Relaxed structures: Fr2ScInBr6

In Fr2ScInBr6, one In atom in 4 was replaced by Zn or Pb. All runs used one cell of 40 atoms, in which the atoms and the lattice relaxed.

Fr2ScInBr6 (Fm-3m), relaxed in r2SCAN (VASP):
{"group": "Fm-3m", "cell": {"a": 11.586}, "sites": [["Br", "24e", 0, 0, 0.2293], ["Fr", "8c", 0.25, 0.25, 0.25], ["In", "4b", 0, 0, 0.5], ["Sc", "4a", 0, 0, 0]]}

Fr2ScInBr6 (Fm-3m), relaxed in PBEsol (VASP):
{"group": "Fm-3m", "cell": {"a": 11.423}, "sites": [["Br", "24e", 0, 0, 0.2303], ["Fr", "8c", 0.25, 0.25, 0.25], ["In", "4b", 0, 0, 0.5], ["Sc", "4a", 0, 0, 0]]}

Zn substituting for In in Fr2ScInBr6 (Fm-3m), 1 in 4, spin-polarized, relaxed in r2SCAN (VASP):
{"group": "Pm-3m", "cell": {"a": 11.473}, "sites": [["Br", "6e", 0, 0, 0.2307], ["Br", "6f", 0.2382, 0.5, 0.5], ["Br", "12h", 0, 0.2706, 0.5], ["Fr", "8g", 0.2518, 0.2518, 0.2518], ["In", "3d", 0, 0, 0.5], ["Sc", "1a", 0, 0, 0], ["Sc", "3c", 0, 0.5, 0.5], ["Zn", "1b", 0.5, 0.5, 0.5]]}

Zn substituting for In in Fr2ScInBr6 (Fm-3m), 1 in 4, spin-polarized, relaxed in PBEsol (VASP):
{"group": "Pm-3m", "cell": {"a": 11.3}, "sites": [["Br", "6e", 0, 0, 0.2318], ["Br", "6f", 0.2395, 0.5, 0.5], ["Br", "12h", 0, 0.2689, 0.5], ["Fr", "8g", 0.2516, 0.2516, 0.2516], ["In", "3d", 0, 0, 0.5], ["Sc", "1a", 0, 0, 0], ["Sc", "3c", 0, 0.5, 0.5], ["Zn", "1b", 0.5, 0.5, 0.5]]}

Pb substituting for In in Fr2ScInBr6 (Fm-3m), 1 in 4, spin-polarized, relaxed in r2SCAN (VASP):
{"group": "Pm-3m", "cell": {"a": 11.571}, "sites": [["Br", "6e", 0, 0, 0.2293], ["Br", "6f", 0.2338, 0.5, 0.5], ["Br", "12h", 0, 0.2704, 0.5], ["Fr", "8g", 0.2491, 0.2491, 0.2491], ["In", "3d", 0, 0, 0.5], ["Pb", "1b", 0.5, 0.5, 0.5], ["Sc", "1a", 0, 0, 0], ["Sc", "3c", 0, 0.5, 0.5]]}

Pb substituting for In in Fr2ScInBr6 (Fm-3m), 1 in 4, spin-polarized, relaxed in PBEsol (VASP):
{"group": "Pm-3m", "cell": {"a": 11.409}, "sites": [["Br", "6e", 0, 0, 0.2305], ["Br", "6f", 0.2345, 0.5, 0.5], ["Br", "12h", 0, 0.2693, 0.5], ["Fr", "8g", 0.2492, 0.2492, 0.2492], ["In", "3d", 0, 0, 0.5], ["Pb", "1b", 0.5, 0.5, 0.5], ["Sc", "1a", 0, 0, 0], ["Sc", "3c", 0, 0.5, 0.5]]}
